Relaxed surfaces of CuIn2AsS2 (I-4m2)

Miller indices refer to the conventional cell with roughly a = 4.1 Å, c = 16.9 Å. A slab's termination, or an adsorbate's site, needn't be the most stable one. Unless it was free, the lattice is the bulk crystal's, which may come from another functional.

A (001) slab (4 As, 4 Cu, 8 In and 8 S atoms), relaxed in r2SCAN:
24
Lattice="5.7977 0 0 0 5.7977 0 0 0 31.1563" pbc="T T F"
Cu 0 0 8.207
S 4.294 1.503 8.27
S 1.503 4.294 8.27
In 2.899 0 9.763
In 0 2.899 9.763
As 1.455 1.455 11.372
As 4.342 4.342 11.372
In 0 0 12.958
In 2.899 2.899 12.978
S 4.353 1.445 14.439
S 1.445 4.353 14.439
Cu 2.899 0 15.578
Cu 0 2.899 15.578
S 1.454 1.454 16.717
S 4.344 4.344 16.717
In 0 0 18.178
In 2.899 2.899 18.199
As 4.354 1.444 19.784
As 1.444 4.354 19.784
In 2.899 0 21.393
In 0 2.899 21.393
S 1.395 1.395 22.886
Cu 2.899 2.899 22.949
S 4.402 4.402 22.886

A (001) slab (2 As, 2 Cu, 4 In and 4 S atoms), relaxed in r2SCAN with the first 5 atoms held:
12
Lattice="4.0996 0 0 0 4.0996 0 0 0 30.0192" pbc="T T F"
In 0 0 12.97
S 2.05 0 14.441
Cu 2.05 2.05 15.578
S 0 2.05 16.715
In 0 0 18.186
Cu 0 0 7.545
S 2.05 0 8.073
In 2.05 2.05 9.722
As 0 2.05 11.3
As 2.05 0 19.74
In 2.05 2.05 21.433
S 0 2.05 22.774
